Relaxed structures from a DFT study of these cases:
- a Si dangling bond (backed by three O) with added SH near the interface of SiO2 on Si(001)
- a Si dangling bond (backed by three O) near the interface of SiO2 on Si(001)

They can include metastable forms and reference structures, such as a clean host or a free molecule. Learned potentials proposed many of the starting structures, and made any amorphous part.

A periodic cell (H6O86SSi166), relaxed in r2SCAN:
259
Lattice="12.1738 0 0 0 12.1738 0 -0.3008 0.1299 29.8115" pbc="T T T"
O 0.972 8.322 0.004
O 5.978 6.069 0.101
Si 9.367 11.246 0.111
O 3.815 1.387 0.208
Si 2.467 8.944 0.404
Si 2.266 0.92 0.541
O 10.425 10.085 0.478
Si 4.49 5.549 0.639
Si 11.735 7.672 0.638
Si 7.122 10.564 0.628
Si 5.295 1.918 0.693
Si 11.914 3.908 0.73
Si 7.465 6.616 0.672
Si 9.566 3.281 0.889
O 9.886 0.302 1.012
Si 2.329 10.979 1.68
Si 3.525 7.337 1.825
Si 6.119 0.078 1.922
Si 1.121 2.433 1.948
Si 7.209 8.588 1.932
Si 10.914 9.43 1.925
Si 8.419 4.963 2.033
Si 12.109 5.864 1.987
Si 4.829 3.733 2.068
Si 9.668 1.393 2.217
Si 4.179 11.56 3.146
Si 5.33 8.01 3.242
Si 0.52 10.417 3.164
Si 2.925 3.141 3.314
Si 1.771 6.64 3.262
Si 9.045 9.094 3.331
Si 7.809 0.69 3.432
Si 11.586 1.784 3.449
Si 6.649 4.284 3.41
Si 10.252 5.554 3.387
Si 1.129 8.55 4.544
Si 3.549 1.221 4.562
Si 5.997 6.18 4.642
Si 4.756 9.805 4.63
Si 10.879 3.679 4.695
Si 2.369 4.917 4.724
Si 8.445 10.963 4.669
Si -0.044 12.111 4.723
Si 7.208 2.482 4.788
Si 9.655 7.344 4.76
Si 1.783 0.612 6.019
Si 5.334 1.837 6.021
Si 0.524 4.308 6.048
Si 4.205 5.532 6.041
Si 11.525 7.973 6.02
Si 2.933 9.159 5.974
Si 6.598 10.372 6.012
Si 10.264 11.56 6.047
Si 9.067 3.075 6.08
Si 7.803 6.739 6.06
Si 9.671 1.232 7.4
Si 1.144 2.458 7.37
Si 4.778 3.68 7.384
Si 8.43 4.906 7.414
Si -0.072 6.138 7.392
Si 3.569 7.357 7.38
Si 7.206 8.563 7.41
Si 10.88 9.759 7.419
Si 2.359 10.969 7.383
Si 5.987 12.198 7.38
Si 7.823 0.644 8.736
Si 11.495 1.862 8.746
Si 2.957 3.084 8.742
Si 10.269 5.526 8.75
Si 1.754 6.731 8.749
Si 6.6 4.278 8.761
Si 5.39 7.944 8.77
Si 9.043 9.149 8.774
Si 0.53 10.399 8.76
Si 4.173 11.578 8.75
Si -0.077 0.058 10.12
Si 3.561 1.251 10.095
Si 7.232 2.465 10.117
Si 10.896 3.698 10.109
Si 2.372 4.905 10.115
Si 5.986 6.1 10.136
Si 9.634 7.309 10.137
Si 1.122 8.553 10.095
Si 4.786 9.771 10.12
Si 8.434 11.003 10.103
Si 5.39 1.853 11.45
Si 2.947 9.143 11.444
Si 1.744 0.667 11.484
Si 9.06 3.111 11.47
Si 0.565 4.286 11.476
Si 4.168 5.503 11.524
Si 7.813 6.686 11.514
Si 11.475 7.931 11.458
Si 6.611 10.403 11.467
Si 10.255 11.634 11.461
Si 5.996 0.058 12.833
Si 9.675 1.307 12.829
Si -0.036 6.111 12.816
Si 7.186 8.556 12.796
Si 10.826 9.771 12.769
Si 2.33 10.966 12.77
Si 1.183 2.491 12.893
Si 4.806 3.646 12.854
Si 8.445 4.872 12.925
Si 3.53 7.356 12.86
Si 8.989 9.204 14.13
Si 0.494 10.328 14.087
Si 4.14 11.558 14.133
Si 7.825 0.758 14.174
Si 11.493 1.915 14.216
Si 10.354 5.523 14.196
Si 5.37 7.987 14.174
Si 3.045 3.024 14.289
Si 6.579 4.23 14.287
Si 1.732 6.71 14.258
Si 8.367 11.074 15.446
Si -0.107 12.157 15.408
Si 5.976 6.169 15.494
Si 9.722 7.413 15.453
Si 3.589 1.11 15.623
Si 10.927 3.725 15.647
Si 2.502 4.904 15.606
Si 1.045 8.561 15.571
Si 4.767 9.792 15.561
Si 7.151 2.403 15.769
Si 7.939 6.602 16.66
Si 10.28 11.452 16.727
Si 1.766 0.125 16.791
Si 2.821 9.376 16.834
Si 6.437 10.933 16.788
Si 8.898 3.571 16.905
Si 0.681 4.357 16.942
Si 11.25 8.477 16.911
Si 5.528 1.049 17.007
Si 4.3 5.592 17.017
O 8.303 5.082 17.155
O 10.731 9.975 17.273
O 2.313 10.85 17.34
O 0.393 5.821 17.599
H 4.784 4.366 17.723
H 10.04 0.176 17.889
O 7.827 7.639 17.914
O 1.23 0.835 18.153
O 1.04 3.415 18.229
O 3.054 8.443 18.174
O 6.878 10.175 18.191
O 9.259 3.129 18.443
O 11.351 7.872 18.428
Si 4.123 7.308 18.663
Si 7.009 8.685 18.824
Si 11.739 6.376 18.872
Si 1.568 2.127 19.046
O 10.406 5.492 19.045
O 5.514 8.096 18.973
Si 4.573 1.33 19.203
O 3.181 2.199 19.242
Si 9.676 4.174 19.621
O 4.234 11.998 19.785
O 3.717 6.658 20.101
O 5.597 2.077 20.214
O 0.487 6.373 20.181
O 7.819 8.812 20.213
O 8.388 4.661 20.436
O 0.775 2.004 20.452
O 10.738 3.425 20.546
S 1.499 10.772 20.589
O 6.05 5.725 20.819
O 10.594 0.864 21.135
O 8.003 1.468 21.071
O 8.714 11.14 21.117
Si 3.468 11.395 21.094
Si 11.529 2.199 21.197
Si 4.667 6.362 21.388
Si 6.553 2.017 21.517
Si 7.254 4.931 21.532
H 1.921 8.664 21.486
Si 8.141 9.685 21.535
Si 9.11 0.434 21.641
Si 0.597 6.886 21.707
O 4.279 10.147 21.706
H 1.086 11.016 21.849
O 11.373 7.631 22.045
O 1.869 7.834 21.988
O 6.721 3.511 22.111
O 3.358 0.369 22.223
O 5.056 7.709 22.187
O 3.985 5.248 22.343
O 6.768 9.787 22.37
O 9.254 9.025 22.479
O 0.763 5.582 22.647
Si 5.266 9.248 22.607
O 5.883 1.063 22.657
O 11.775 2.62 22.741
O 7.777 5.829 22.778
Si 4.361 1.14 23.23
O 3.923 2.685 23.18
O 9.975 4.556 23.212
Si 10.43 8.217 23.205
O 9.026 0.517 23.258
Si 3.882 4.233 23.594
Si 10.997 3.487 23.867
Si 8.964 5.642 23.861
O 9.761 7.027 24.086
Si 1.074 5.258 24.193
O 11.312 9.14 24.213
O 4.987 9.42 24.202
O 2.463 4.469 24.32
O 11.298 0.22 24.453
Si 9.843 0.913 24.585
O 4.256 0.442 24.694
O 5.056 4.506 24.685
O 10.082 2.5 24.757
O -0.092 4.281 24.766
O 1.699 11.988 24.949
O 1.127 6.637 25.021
O 4.805 7.042 25.138
O 8.403 5.116 25.273
Si 5.438 8.493 25.457
O 7.066 8.475 25.603
Si 0.222 12.148 25.602
Si 11.187 9.365 25.825
Si 3.087 12.264 25.759
O 9.063 0.413 25.885
Si 4.953 5.611 25.866
O 9.592 9.415 26.076
O -0.237 10.738 26.294
Si 1.119 7.356 26.466
O 2.266 8.5 26.487
O 0.315 1.307 26.56
O 11.868 8.122 26.628
Si 8.08 9.25 26.611
O 2.908 1.379 26.732
Si 7.757 5.066 26.746
O 3.301 10.986 26.719
O 3.686 5.239 26.776
O 6.289 5.74 26.755
O 7.457 10.733 26.816
O 4.822 8.964 26.884
O 7.462 3.541 27.176
Si 3.321 9.46 27.249
Si 8.277 12.079 27.179
Si 1.557 1.917 27.456
O 1.754 3.537 27.614
O 1.385 6.193 27.583
O 7.271 1.024 27.747
Si 2.48 4.995 27.813
O 8.739 5.857 27.769
O 8.185 8.458 28.014
Si 7.286 2.505 28.396
O 9.326 11.721 28.357
Si 8.745 7.141 28.793
O 3.013 9.37 28.837
O 1.268 1.201 28.883
H -0.158 4.28 29.133
O 5.892 2.602 29.232
H 6.035 10.478 29.195
O 8.561 2.786 29.344
O 3.156 5.149 29.28
O 10.274 7.413 29.326

A periodic cell (H6O86SSi166), relaxed in r2SCAN:
259
Lattice="12.1738 0 0 0 12.1738 0 -0.3008 0.1299 29.8115" pbc="T T T"
O 0.961 8.314 -0.002
O 5.97 6.067 0.098
Si 9.362 11.245 0.111
O 3.808 1.384 0.21
Si 2.457 8.938 0.394
Si 2.259 0.916 0.54
O 10.421 10.083 0.476
Si 4.481 5.549 0.634
Si 11.725 7.668 0.637
Si 7.117 10.564 0.629
Si 5.286 1.915 0.7
Si 11.909 3.906 0.727
Si 7.457 6.614 0.671
Si 9.56 3.28 0.887
O 9.882 0.301 1.01
Si 2.325 10.974 1.675
Si 3.519 7.338 1.821
Si 6.114 0.076 1.926
Si 1.116 2.432 1.946
Si 7.204 8.587 1.932
Si 10.909 9.428 1.924
Si 8.414 4.962 2.032
Si 12.102 5.862 1.986
Si 4.82 3.734 2.067
Si 9.663 1.393 2.215
Si 4.173 11.558 3.146
Si 5.325 8.01 3.24
Si 0.517 10.415 3.162
Si 2.918 3.141 3.314
Si 1.766 6.641 3.26
Si 9.04 9.094 3.331
Si 7.806 0.69 3.433
Si 11.582 1.784 3.448
Si 6.642 4.285 3.408
Si 10.246 5.553 3.387
Si 1.126 8.55 4.544
Si 3.546 1.221 4.561
Si 5.993 6.181 4.642
Si 4.753 9.805 4.631
Si 10.877 3.68 4.695
Si 2.366 4.919 4.723
Si 8.443 10.964 4.67
Si -0.046 12.111 4.721
Si 7.205 2.484 4.788
Si 9.653 7.345 4.76
Si 1.78 0.613 6.019
Si 5.332 1.839 6.021
Si 0.521 4.311 6.048
Si 4.202 5.534 6.041
Si 11.523 7.975 6.021
Si 2.93 9.161 5.975
Si 6.595 10.374 6.013
Si 10.263 11.561 6.047
Si 9.064 3.077 6.08
Si 7.801 6.741 6.06
Si 9.67 1.234 7.399
Si 1.144 2.46 7.37
Si 4.777 3.682 7.384
Si 8.429 4.909 7.415
Si -0.071 6.141 7.394
Si 3.568 7.36 7.382
Si 7.206 8.566 7.412
Si 10.88 9.762 7.42
Si 2.358 10.972 7.384
Si 5.986 12.201 7.381
Si 7.823 0.647 8.736
Si 11.495 1.865 8.746
Si 2.957 3.086 8.743
Si 6.6 4.281 8.761
Si 10.27 5.53 8.751
Si 1.754 6.734 8.752
Si 5.389 7.949 8.771
Si 9.043 9.154 8.775
Si 0.53 10.402 8.761
Si 4.173 11.581 8.752
Si -0.075 0.063 10.122
Si 3.563 1.256 10.097
Si 7.234 2.469 10.118
Si 10.898 3.701 10.109
Si 2.375 4.908 10.117
Si 5.988 6.104 10.136
Si 9.639 7.314 10.138
Si 1.125 8.559 10.097
Si 4.788 9.777 10.124
Si 8.436 11.008 10.105
Si 2.949 9.149 11.45
Si 1.746 0.672 11.486
Si 5.393 1.857 11.452
Si 9.063 3.115 11.472
Si 0.567 4.29 11.476
Si 4.173 5.508 11.525
Si 7.816 6.691 11.513
Si 11.478 7.94 11.462
Si 6.614 10.41 11.471
Si 10.257 11.641 11.464
Si 6.001 0.066 12.839
Si 9.678 1.314 12.834
Si -0.032 6.117 12.815
Si 7.194 8.561 12.796
Si 10.83 9.781 12.774
Si 2.334 10.974 12.775
Si 1.187 2.497 12.895
Si 4.813 3.652 12.856
Si 8.449 4.878 12.925
Si 3.535 7.36 12.863
Si 8.993 9.214 14.134
Si 0.497 10.341 14.094
Si 4.145 11.566 14.137
Si 7.83 0.767 14.183
Si 11.497 1.925 14.221
Si 10.357 5.534 14.194
Si 5.381 7.99 14.173
Si 3.051 3.031 14.287
Si 6.587 4.234 14.291
Si 1.736 6.712 14.258
Si -0.102 12.172 15.422
Si 5.984 6.172 15.496
Si 9.728 7.422 15.455
Si 8.369 11.081 15.455
Si 3.596 1.124 15.624
Si 10.932 3.742 15.646
Si 2.508 4.907 15.609
Si 1.051 8.565 15.565
Si 4.778 9.794 15.556
Si 7.162 2.413 15.783
Si 7.946 6.611 16.662
Si 10.284 11.458 16.735
Si 1.78 0.134 16.798
Si 2.832 9.371 16.822
Si 6.435 10.943 16.795
Si 8.914 3.587 16.917
Si 0.686 4.361 16.946
Si 11.262 8.484 16.912
Si 5.531 1.063 17.017
Si 4.31 5.588 17.019
O 8.323 5.099 17.174
O 10.736 9.978 17.273
O 2.34 10.854 17.292
O 0.429 5.821 17.628
H 4.797 4.357 17.715
H 10.041 0.175 17.901
O 7.828 7.654 17.91
O 1.269 0.81 18.19
O 1.019 3.393 18.221
O 3.059 8.428 18.152
O 6.867 10.181 18.2
O 11.373 7.88 18.429
O 9.298 3.152 18.452
Si 4.122 7.304 18.663
Si 7.003 8.689 18.826
Si 11.777 6.396 18.89
O 5.515 8.088 18.981
Si 1.575 2.129 19.055
O 10.453 5.509 19.101
Si 4.572 1.351 19.214
O 3.186 2.236 19.248
Si 9.705 4.185 19.643
O 4.228 12.028 19.791
O 3.711 6.655 20.104
O 5.603 2.106 20.214
O 0.547 6.437 20.195
O 7.815 8.809 20.216
O 8.404 4.673 20.442
O 0.782 2 20.462
S 1.483 10.774 20.541
O 10.752 3.426 20.575
O 6.055 5.723 20.826
O 10.59 0.866 21.14
O 8.001 1.46 21.062
O 8.717 11.133 21.123
Si 3.42 11.387 21.069
Si 11.537 2.188 21.216
H 1.67 9.584 21.151
Si 4.669 6.36 21.383
Si 6.557 2.018 21.515
Si 7.264 4.93 21.535
Si 8.127 9.686 21.536
Si 9.109 0.431 21.64
Si 0.557 6.843 21.745
O 4.237 10.142 21.702
O 6.74 3.509 22.116
O 11.334 7.583 22.071
O 1.819 7.83 22.058
O 3.357 0.379 22.195
O 5.039 7.71 22.186
O 3.977 5.254 22.344
O 6.744 9.8 22.355
O 9.224 9.012 22.494
O 0.7 5.51 22.648
Si 5.242 9.259 22.588
O 5.885 1.066 22.653
O 11.775 2.606 22.764
O 7.781 5.826 22.785
H 1.896 8.104 22.978
Si 4.353 1.133 23.207
O 3.922 2.684 23.17
O 9.984 4.558 23.233
Si 10.396 8.205 23.221
O 9.012 0.517 23.257
Si 3.882 4.227 23.587
Si 10.99 3.472 23.885
Si 8.957 5.632 23.876
O 9.736 7.026 24.12
Si 1.057 5.221 24.197
O 11.31 9.121 24.209
O 4.961 9.413 24.189
O 2.46 4.463 24.316
O 11.275 0.209 24.465
Si 9.823 0.904 24.589
O 4.245 0.437 24.675
O 5.054 4.503 24.678
O 10.064 2.491 24.768
O -0.098 4.256 24.802
O 1.688 11.981 24.942
O 1.127 6.643 24.97
O 4.794 7.036 25.127
O 8.394 5.092 25.281
Si 5.429 8.49 25.442
O 7.056 8.479 25.585
Si 0.214 12.139 25.596
Si 3.079 12.258 25.742
Si 11.179 9.358 25.82
O 9.033 0.407 25.884
Si 4.953 5.606 25.858
O 9.584 9.412 26.068
O -0.236 10.723 26.29
Si 1.114 7.344 26.439
O 2.261 8.49 26.449
O 0.31 1.296 26.559
O 11.862 8.104 26.61
Si 8.07 9.242 26.603
O 2.904 1.368 26.724
O 6.286 5.744 26.749
O 3.294 10.976 26.699
Si 7.747 5.054 26.752
O 3.688 5.227 26.769
O 7.445 10.722 26.822
O 4.811 8.953 26.872
O 7.437 3.532 27.18
Si 3.31 9.452 27.229
Si 8.261 12.071 27.184
Si 1.554 1.904 27.451
O 1.379 6.173 27.541
O 1.755 3.525 27.609
O 7.256 1.014 27.759
Si 2.478 4.983 27.801
O 8.732 5.84 27.776
O 8.177 8.44 27.998
Si 7.273 2.497 28.402
O 9.318 11.716 28.355
Si 8.737 7.131 28.791
O 2.989 9.354 28.813
O 1.265 1.193 28.88
H -0.161 4.281 29.131
O 5.882 2.6 29.24
H 6.029 10.477 29.197
O 8.553 2.783 29.343
O 3.143 5.159 29.27
O 10.264 7.41 29.323

A periodic cell (H6O86SSi166), relaxed in HSE06:
259
Lattice="12.1738 0 0 0 12.1738 0 -0.3008 0.1299 29.8115" pbc="T T T"
O 0.968 8.325 0.036
O 5.982 6.079 0.131
Si 9.374 11.258 0.135
O 3.821 1.375 0.249
Si 2.463 8.948 0.419
O 10.435 10.11 0.514
Si 2.27 0.92 0.571
Si 4.493 5.556 0.65
Si 5.301 1.912 0.718
Si 7.468 6.623 0.697
Si 11.729 7.68 0.661
Si 7.132 10.569 0.656
Si 11.912 3.91 0.767
Si 9.566 3.293 0.925
O 9.873 0.325 1.025
Si 2.331 10.978 1.703
Si 3.524 7.341 1.838
Si 6.122 0.076 1.95
Si 10.916 9.436 1.949
Si 1.122 2.434 1.973
Si 12.106 5.872 2.01
Si 7.211 8.593 1.956
Si 4.829 3.737 2.077
Si 8.42 4.974 2.061
Si 9.664 1.401 2.24
Si 0.525 10.416 3.186
Si 4.18 11.559 3.164
Si 2.928 3.145 3.328
Si 1.773 6.644 3.276
Si 5.329 8.013 3.255
Si 6.645 4.287 3.424
Si 10.253 5.56 3.408
Si 9.046 9.095 3.352
Si 7.81 0.691 3.455
Si 11.588 1.782 3.466
Si 3.55 1.223 4.571
Si 1.133 8.55 4.558
Si 4.756 9.805 4.644
Si 10.88 3.68 4.704
Si 2.371 4.92 4.734
Si 5.995 6.183 4.652
Si 8.446 10.963 4.686
Si -0.044 12.11 4.738
Si 7.207 2.486 4.801
Si 9.657 7.348 4.779
Si 1.785 0.614 6.026
Si 5.333 1.838 6.029
Si 4.206 5.534 6.048
Si 11.528 7.976 6.031
Si 2.934 9.159 5.985
Si 6.597 10.372 6.022
Si 9.067 3.077 6.086
Si 0.524 4.309 6.053
Si 7.802 6.74 6.068
Si 10.264 11.56 6.058
Si 9.67 1.234 7.403
Si 1.145 2.459 7.372
Si 4.778 3.681 7.386
Si 8.43 4.907 7.417
Si -0.071 6.138 7.396
Si 3.57 7.358 7.386
Si 7.206 8.564 7.416
Si 10.881 9.76 7.426
Si 2.359 10.971 7.387
Si 5.987 12.2 7.384
Si 7.822 0.645 8.735
Si 11.495 1.864 8.743
Si 2.957 3.084 8.741
Si 10.27 5.527 8.748
Si 1.754 6.731 8.749
Si 4.173 11.579 8.75
Si 6.6 4.278 8.759
Si 5.39 7.944 8.771
Si 9.043 9.149 8.775
Si 0.531 10.402 8.76
Si -0.077 0.061 10.115
Si 3.56 1.252 10.09
Si 7.231 2.466 10.112
Si 10.896 3.699 10.104
Si 2.372 4.904 10.11
Si 5.986 6.098 10.131
Si 9.634 7.308 10.132
Si 1.121 8.554 10.089
Si 4.786 9.773 10.115
Si 8.435 11.005 10.097
Si 5.389 1.854 11.441
Si 11.475 7.932 11.448
Si 2.946 9.144 11.434
Si 1.742 0.67 11.476
Si 9.06 3.111 11.46
Si 0.565 4.285 11.467
Si 4.168 5.502 11.515
Si 7.813 6.682 11.505
Si 6.611 10.405 11.456
Si 10.255 11.637 11.452
Si 5.997 0.06 12.82
Si 9.674 1.309 12.817
Si 4.803 3.645 12.843
Si -0.037 6.111 12.8
Si 3.528 7.355 12.843
Si 7.186 8.557 12.777
Si 10.826 9.773 12.753
Si 2.328 10.967 12.755
Si 1.183 2.492 12.883
Si 8.443 4.868 12.913
Si 5.37 7.987 14.149
Si 8.988 9.208 14.106
Si 0.495 10.326 14.07
Si 4.139 11.561 14.11
Si 7.824 0.761 14.159
Si 11.492 1.914 14.202
Si 10.354 5.52 14.177
Si 1.732 6.709 14.236
Si 3.043 3.025 14.276
Si 6.576 4.227 14.272
Si 9.72 7.414 15.421
Si 8.368 11.074 15.423
Si -0.107 12.154 15.39
Si 5.974 6.17 15.467
Si 1.048 8.557 15.547
Si 4.767 9.794 15.527
Si 3.588 1.107 15.601
Si 10.925 3.726 15.63
Si 2.498 4.908 15.587
Si 7.144 2.401 15.754
Si 7.937 6.607 16.628
Si 10.282 11.441 16.704
Si 1.769 0.116 16.769
Si 2.828 9.37 16.805
Si 6.434 10.933 16.754
Si 8.891 3.577 16.882
Si 0.681 4.351 16.924
Si 11.251 8.467 16.878
Si 5.521 1.04 16.989
Si 4.302 5.591 16.988
O 8.301 5.088 17.115
O 10.736 9.963 17.236
O 2.319 10.841 17.305
O 0.392 5.8 17.603
H 4.783 4.361 17.685
H 10.043 0.155 17.872
O 7.829 7.647 17.878
O 1.24 0.817 18.135
O 3.073 8.435 18.137
O 1.056 3.389 18.188
O 6.866 10.171 18.153
O 9.238 3.14 18.422
O 11.344 7.859 18.39
Si 4.135 7.303 18.637
Si 7.012 8.688 18.792
Si 11.726 6.371 18.857
O 5.526 8.085 18.946
Si 1.57 2.111 19.023
O 10.395 5.489 19.034
Si 4.569 1.308 19.198
O 3.181 2.18 19.232
Si 9.665 4.173 19.605
O 4.224 11.988 19.796
O 3.735 6.65 20.074
O 5.605 2.044 20.201
O 0.457 6.385 20.175
O 7.825 8.829 20.176
O 0.761 1.999 20.42
O 8.39 4.66 20.436
O 10.725 3.409 20.514
S 1.492 10.785 20.618
O 6.064 5.736 20.822
O 10.588 0.859 21.134
O 7.997 1.449 21.092
O 8.718 11.133 21.128
Si 3.465 11.395 21.111
Si 11.521 2.194 21.175
Si 4.67 6.359 21.37
Si 6.546 2.003 21.514
Si 7.254 4.922 21.529
H 1.874 8.698 21.478
Si 8.135 9.677 21.514
Si 9.112 0.424 21.654
Si 0.581 6.9 21.696
O 4.268 10.148 21.726
H 1.073 11.071 21.864
O 1.847 7.856 21.956
O 6.709 3.502 22.084
O 11.363 7.638 22.052
O 3.359 0.371 22.238
O 5.032 7.703 22.181
O 3.99 5.236 22.313
O 6.758 9.766 22.338
O 9.235 9.004 22.461
O 0.764 5.602 22.636
Si 5.26 9.237 22.605
O 5.873 1.07 22.666
O 11.77 2.625 22.713
O 7.772 5.794 22.792
Si 4.355 1.146 23.244
O 3.917 2.688 23.19
O 9.981 4.555 23.219
Si 10.409 8.213 23.203
O 9.045 0.504 23.27
Si 3.885 4.241 23.577
Si 11.007 3.485 23.852
Si 8.963 5.629 23.87
O 9.742 7.023 24.078
Si 1.079 5.268 24.177
O 11.277 9.14 24.217
O 5.006 9.406 24.202
O 2.47 4.492 24.299
O 11.31 0.227 24.476
Si 9.854 0.913 24.596
O 4.248 0.454 24.709
O 10.097 2.499 24.747
O -0.074 4.275 24.741
O 5.056 4.525 24.664
O 1.129 6.637 25.017
O 1.699 11.993 24.97
O 4.805 7.047 25.169
O 8.421 5.109 25.291
Si 5.439 8.498 25.475
O 7.062 8.49 25.638
Si 0.226 12.143 25.626
Si 11.181 9.356 25.829
Si 3.085 12.269 25.777
O 9.075 0.425 25.9
Si 4.956 5.603 25.865
O 9.594 9.403 26.107
O -0.238 10.727 26.294
Si 1.127 7.351 26.462
O 2.266 8.498 26.498
O 0.322 1.289 26.598
O 11.875 8.114 26.619
Si 8.082 9.257 26.64
O 6.294 5.724 26.747
O 3.292 10.989 26.732
O 2.91 1.377 26.755
Si 7.765 5.066 26.758
O 3.698 5.204 26.776
O 7.476 10.746 26.837
O 4.812 8.98 26.891
O 7.473 3.548 27.207
Si 8.297 12.09 27.198
Si 3.312 9.465 27.26
Si 1.562 1.913 27.484
O 1.759 3.532 27.639
O 1.403 6.185 27.57
O 7.297 1.037 27.768
Si 2.493 4.988 27.816
O 8.731 5.874 27.782
O 8.181 8.468 28.043
Si 7.297 2.512 28.424
O 9.335 11.726 28.38
Si 8.742 7.149 28.812
O 2.999 9.375 28.846
O 1.28 1.206 28.913
H -0.165 4.277 29.169
H 6.043 10.483 29.227
O 5.902 2.585 29.258
O 3.17 5.167 29.278
O 8.559 2.811 29.378
O 10.266 7.419 29.353
